Relaxed structures: P-3m1 Mg3Nb6O11(01-12) on I4/mmm Ba2ZrO4(110)

1 cell of Mg3Nb6O11(01-12) on 2 of Ba2ZrO4(110), with [2-1-10] along [1-10]; the film is strained by +4.7% and −1.9% in the plane and −1.3% along its normal. The learned potential PET-MAD placed the film on the substrate, for up to three pairs of terminations. DFT then relaxed up to 6 Å on each side of the interface, with the rest of the substrate held and the rest of the film rigid, and the same atoms of each slab alone.

The interface (28 Ba, 24 Mg, 48 Nb, 144 O and 14 Zr atoms), relaxed in r2SCAN+rVV10:
258
Lattice="5.9137 0 0 0 13.4309 0 0 0 60.48" pbc="T T F"
O 3.986 0.004 7.94
O 1.029 6.72 7.94
Zr 5.638 0.001 8.982
O 0.184 2.02 8.972
Ba 2.83 2.055 9.02
O 3.141 4.7 8.961
Ba 5.787 4.666 9.016
Zr 2.681 6.717 8.982
O 3.141 8.736 8.972
Ba 5.787 8.771 9.02
O 0.185 11.415 8.961
Ba 2.83 11.381 9.016
O 1.611 0 10.361
O 4.568 6.716 10.361
O 1.638 6.713 10.657
O 4.595 13.429 10.657
Zr 2.928 0 11.933
O 2.961 2.127 11.925
O 5.911 4.588 11.925
Zr 5.885 6.715 11.933
O 0.004 8.842 11.925
O 2.954 11.304 11.925
Ba 0.01 1.976 11.978
Ba 2.972 4.741 11.979
Ba 2.967 8.691 11.978
Ba 0.015 11.457 11.979
O 1.478 0 13.442
O 4.435 0 13.442
O 1.478 6.715 13.442
O 4.435 6.715 13.442
Zr 0 0 14.92
Ba 2.957 1.982 14.92
O 0 2.119 14.92
O 2.957 4.597 14.92
Ba 0 4.733 14.92
Zr 2.957 6.715 14.92
Ba 0 8.698 14.92
O 2.957 8.834 14.92
O 0 11.312 14.92
Ba 2.957 11.448 14.92
O 1.478 0 16.399
O 4.435 0 16.399
O 1.478 6.715 16.399
O 4.435 6.715 16.399
Zr 2.957 0 17.877
Ba 0 1.982 17.877
O 2.957 2.119 17.877
O 0 4.597 17.877
Ba 2.957 4.733 17.877
Zr 0 6.715 17.877
Ba 2.957 8.698 17.877
O 0 8.834 17.877
O 2.957 11.312 17.877
Ba 0 11.448 17.877
O 1.478 0 19.356
O 4.435 0 19.356
O 1.478 6.715 19.356
O 4.435 6.715 19.356
Zr 0 0 20.834
Ba 2.957 1.982 20.834
O 0 2.119 20.834
O 2.957 4.597 20.834
Ba 0 4.733 20.834
Zr 2.957 6.715 20.834
Ba 0 8.698 20.834
O 2.957 8.834 20.834
O 0 11.312 20.834
Ba 2.957 11.448 20.834
O 1.478 0 22.313
O 4.435 0 22.313
O 1.478 6.715 22.313
O 4.435 6.715 22.313
O 2.974 11.248 23.634
Ba 0.003 1.998 23.673
Ba 0.001 11.444 23.651
O 2.956 2.079 23.765
Ba 2.955 4.687 23.82
O 5.891 4.653 23.831
Zr 5.91 6.745 23.835
Ba 2.956 8.7 23.814
O 0.001 8.816 23.796
Zr 2.962 13.397 23.78
O 1.463 13.197 25.191
O 4.488 13.246 25.164
O 1.456 6.753 25.431
O 4.438 6.769 25.422
O 0.128 2.204 26.251
Zr 0.015 0.245 26.641
O 2.993 4.571 26.71
Ba 2.962 11.546 26.746
Ba 5.886 4.682 26.765
Ba 2.952 1.824 26.907
Zr 2.95 6.553 26.866
O 2.965 8.845 27.047
Ba 5.894 8.632 27.062
O 4.483 13.174 27.922
O 1.344 13.101 27.99
O 4.313 7.038 28.465
O 1.588 7.073 28.473
O 5.606 2.209 29.057
Nb 2.913 8.652 29.083
O 2.656 2.079 29.384
O 1.52 9.955 29.403
O 4.245 10.028 29.375
Mg 5.769 0.048 29.485
Nb 1.102 3.52 29.815
O 2.845 4.825 29.865
Nb 4.25 3.33 29.954
Mg 2.803 11.547 30.101
Nb 4.615 6.052 30.364
Nb 1.323 6.173 30.472
Mg 5.815 9.672 30.633
O 1.389 12.972 30.722
O 4.192 12.999 30.701
O 2.985 7.796 30.83
O 5.892 7.647 31.022
Nb 2.768 0.978 31.285
O 1.312 2.539 31.652
O 4.296 2.529 31.729
Nb 5.84 4.201 32.049
O 2.815 10.927 32.053
O 5.773 10.844 32.22
O 1.326 5.643 32.529
O 4.432 5.657 32.488
Mg 2.843 8.96 32.547
Nb 1.428 12.389 32.698
Nb 4.196 12.394 32.68
O 5.765 0.315 33.141
Mg 5.797 7.091 33.061
Nb 1.432 1.683 33.6
Nb 4.192 1.671 33.621
Mg 2.885 5.192 33.68
O 1.268 8.543 33.664
O 4.4 8.536 33.663
O 5.775 3.216 34.023
O 2.822 3.159 34.15
Nb 5.78 9.955 34.273
O 1.344 11.522 34.633
O 4.301 11.526 34.632
Nb 2.823 13.094 34.991
O 5.777 6.481 35.112
O 2.825 6.407 35.255
Mg 5.779 4.486 35.538
O 1.439 1.087 35.587
O 4.209 1.086 35.589
Nb 1.252 7.94 35.678
Nb 4.392 7.941 35.679
Mg 2.823 2.582 36.131
O 2.822 9.301 36.128
Nb 1.254 10.658 36.584
Nb 4.391 10.658 36.582
Mg 5.781 0.689 36.726
O 1.438 4.08 36.674
O 4.207 4.081 36.673
O 2.822 12.194 37.009
O 5.781 12.121 37.147
Nb 2.823 5.501 37.266
O 1.344 7.073 37.625
O 4.301 7.069 37.626
Nb 5.78 8.641 37.983
O 2.821 2.027 38.105
O 5.782 1.954 38.247
Mg 2.822 0.033 38.53
O 1.252 10.063 38.581
O 4.396 10.065 38.58
Nb 1.435 3.488 38.672
Nb 4.209 3.486 38.671
O 5.779 4.847 39.121
Mg 5.779 11.56 39.124
Nb 1.434 6.205 39.575
Nb 4.21 6.205 39.577
Mg 2.825 9.666 39.719
O 1.25 13.058 39.666
O 4.395 13.058 39.667
O 5.779 7.741 40.002
O 2.825 7.667 40.14
Nb 5.78 1.048 40.259
O 1.344 2.616 40.619
O 4.301 2.62 40.618
Nb 2.823 4.188 40.976
O 5.777 11.005 41.098
O 2.825 10.931 41.24
Mg 5.779 9.01 41.523
O 1.439 5.612 41.573
O 4.209 5.61 41.574
Nb 1.252 12.464 41.664
Nb 4.392 12.465 41.665
O 2.822 0.394 42.114
Mg 2.823 7.106 42.117
Nb 1.254 1.752 42.57
Nb 4.391 1.751 42.568
Mg 5.781 5.213 42.712
O 1.438 8.604 42.66
O 4.207 8.605 42.659
O 2.822 3.287 42.995
O 5.781 3.214 43.133
Nb 2.823 10.026 43.252
O 1.344 11.597 43.611
O 4.301 11.593 43.612
Nb 5.78 13.165 43.969
O 2.821 6.551 44.091
O 5.782 6.478 44.233
Mg 2.822 4.557 44.516
O 1.252 1.157 44.567
O 4.396 1.158 44.566
Nb 1.435 8.012 44.658
Nb 4.209 8.011 44.657
Mg 5.779 2.653 45.11
O 5.779 9.371 45.107
Nb 1.434 10.729 45.561
Nb 4.21 10.729 45.562
Mg 2.825 0.76 45.705
O 1.25 4.152 45.652
O 4.395 4.151 45.653
O 5.779 12.265 45.988
O 2.825 12.191 46.126
Nb 5.78 5.572 46.245
O 1.344 7.14 46.604
O 4.301 7.144 46.604
Nb 2.823 8.712 46.962
O 5.777 2.098 47.083
O 2.802 2.036 47.216
Mg 5.835 0.1 47.49
Nb 1.227 3.587 47.635
Nb 4.388 3.576 47.642
O 1.449 10.144 47.562
O 4.191 10.149 47.575
Mg 2.774 11.612 48.126
O 2.814 4.92 48.171
Nb 4.413 6.283 48.548
Mg 5.789 9.666 48.548
Nb 1.253 6.287 48.555
O 4.207 13.117 48.552
O 1.406 13.07 48.751
O 2.874 7.838 48.998
O 5.79 7.76 49.134
Nb 2.794 1.136 49.203
O 1.296 2.656 49.583
O 4.175 2.782 49.669
Nb 5.742 4.248 49.991
O 5.836 10.931 50.12
O 2.949 11.082 50.201
Nb 4.311 12.621 50.474
O 1.248 5.689 50.632
O 4.426 5.767 50.644
Mg 3.083 9.053 50.56
Nb 1.63 12.661 50.83
Mg 5.844 7.197 51.086
Mg 2.86 4.855 51.29
O 5.761 0.403 51.389
Nb 1.292 1.952 51.427
Nb 4.067 1.734 51.474
O 1.44 8.59 51.554
O 4.659 8.804 51.745
Nb 0.256 10.009 51.735
O 5.586 3.169 51.892
O 2.683 3.145 52.165
O 1.033 11.451 52.567

The strained slab of P-3m1 Mg3Nb6O11(01-12) alone (24 Mg, 48 Nb and 88 O atoms), relaxed in r2SCAN+rVV10:
160
Lattice="5.9137 0 0 0 13.4309 0 0 0 38.4" pbc="T T F"
O 3.921 7.177 7.226
O 5.605 2.083 7.655
O 2.62 2.015 7.94
O 1.701 9.791 8.024
Nb 3.223 8.63 8.095
Nb 1.1 3.456 8.325
O 4.416 10.033 8.272
Nb 4.201 3.249 8.399
O 2.792 4.804 8.354
Mg 5.8 0.367 8.564
Mg 2.876 11.439 8.71
Nb 4.612 5.953 8.949
O 1.443 12.841 9.166
O 4.192 12.929 9.188
Nb 1.355 5.976 9.313
Mg 0.144 9.588 9.271
O 0.016 7.519 9.614
O 2.956 7.731 9.712
Nb 2.768 0.913 9.861
O 1.239 2.406 10.152
O 4.261 2.461 10.22
Nb 5.752 4.038 10.594
O 2.814 10.855 10.652
O 5.815 10.784 10.831
O 4.37 5.546 11.033
O 1.227 5.487 11.26
Mg 2.833 8.981 11.303
Nb 1.443 12.331 11.274
Nb 4.188 12.334 11.267
O 5.757 0.243 11.672
Mg 5.731 6.989 11.683
Nb 1.426 1.598 12.166
Nb 4.17 1.591 12.179
Mg 2.869 5.088 12.31
O 1.23 8.462 12.251
O 4.407 8.46 12.262
O 5.747 3.133 12.591
O 2.805 3.089 12.722
Nb 5.772 9.897 12.857
O 1.337 11.465 13.216
O 4.294 11.469 13.215
Nb 2.816 13.036 13.573
O 5.77 6.423 13.695
O 2.818 6.349 13.838
Mg 5.771 4.428 14.121
O 1.432 1.03 14.17
O 4.201 1.028 14.172
Nb 1.244 7.882 14.261
Nb 4.385 7.883 14.262
Mg 2.815 2.524 14.714
O 2.814 9.243 14.711
Nb 1.246 10.6 15.167
Nb 4.384 10.6 15.165
Mg 5.774 0.631 15.309
O 1.431 4.023 15.257
O 4.2 4.023 15.256
O 2.814 12.136 15.592
O 5.774 12.063 15.73
Nb 2.816 5.444 15.849
O 1.337 7.015 16.208
O 4.293 7.011 16.209
Nb 5.773 8.583 16.566
O 2.813 1.969 16.688
O 5.774 1.896 16.83
Mg 2.814 13.406 17.113
O 1.245 10.006 17.165
O 4.389 10.007 17.163
Nb 1.428 3.43 17.255
Nb 4.201 3.429 17.254
O 5.771 4.789 17.704
Mg 5.772 11.502 17.707
Nb 1.427 6.147 18.158
Nb 4.203 6.147 18.16
O 1.243 13.001 18.249
O 4.387 13 18.25
Mg 2.817 9.609 18.302
O 5.771 7.683 18.585
O 2.817 7.61 18.723
Nb 5.772 0.99 18.842
O 1.337 2.558 19.202
O 4.294 2.562 19.201
Nb 2.816 4.13 19.559
O 5.77 10.947 19.681
O 2.818 10.873 19.823
Mg 5.771 8.952 20.106
O 1.432 5.554 20.156
O 4.201 5.552 20.157
Nb 1.244 12.406 20.247
Nb 4.385 12.408 20.248
O 2.814 0.336 20.697
Mg 2.815 7.048 20.7
Nb 1.246 1.694 21.152
Nb 4.384 1.694 21.151
O 1.431 8.547 21.243
O 4.2 8.547 21.242
Mg 5.774 5.155 21.295
O 2.814 3.229 21.578
O 5.774 3.156 21.716
Nb 2.816 9.968 21.835
O 1.337 11.539 22.194
O 4.293 11.536 22.195
Nb 5.773 13.107 22.552
O 2.813 6.494 22.674
O 5.774 6.42 22.816
O 4.389 1.101 23.149
Mg 2.814 4.499 23.099
O 1.245 1.099 23.15
Nb 1.428 7.954 23.241
Nb 4.201 7.953 23.24
Mg 5.772 2.595 23.693
O 5.771 9.314 23.69
Nb 1.427 10.671 24.144
Nb 4.203 10.671 24.145
O 1.243 4.094 24.235
O 4.387 4.093 24.236
Mg 2.817 0.702 24.288
O 5.771 12.207 24.571
O 2.817 12.134 24.709
Nb 5.772 5.514 24.828
O 1.337 7.082 25.187
O 4.294 7.086 25.187
Nb 2.816 8.654 25.545
O 5.77 2.04 25.666
O 2.795 1.979 25.799
Mg 5.827 0.042 26.073
O 1.442 10.087 26.146
Nb 1.22 3.53 26.218
Nb 4.381 3.518 26.225
O 4.184 10.091 26.158
Mg 2.766 11.554 26.709
O 2.807 4.862 26.753
Nb 1.246 6.229 27.138
Nb 4.406 6.226 27.131
Mg 5.782 9.608 27.131
O 4.199 13.06 27.135
O 1.398 13.012 27.334
O 2.866 7.781 27.581
O 5.782 7.702 27.717
Nb 2.787 1.079 27.786
O 1.289 2.598 28.166
O 4.168 2.724 28.252
Nb 5.735 4.191 28.574
O 5.828 10.873 28.703
O 2.942 11.024 28.784
Mg 3.075 8.995 29.143
Nb 4.303 12.563 29.057
O 1.24 5.631 29.215
O 4.419 5.709 29.227
Nb 1.622 12.603 29.413
Mg 5.837 7.139 29.669
Mg 2.852 4.797 29.872
O 5.754 0.345 29.972
Nb 1.284 1.895 30.01
Nb 4.06 1.676 30.057
O 1.433 8.532 30.137
O 4.651 8.746 30.328
Nb 0.248 9.952 30.318
O 5.579 3.111 30.475
O 2.676 3.087 30.748
O 1.025 11.394 31.149
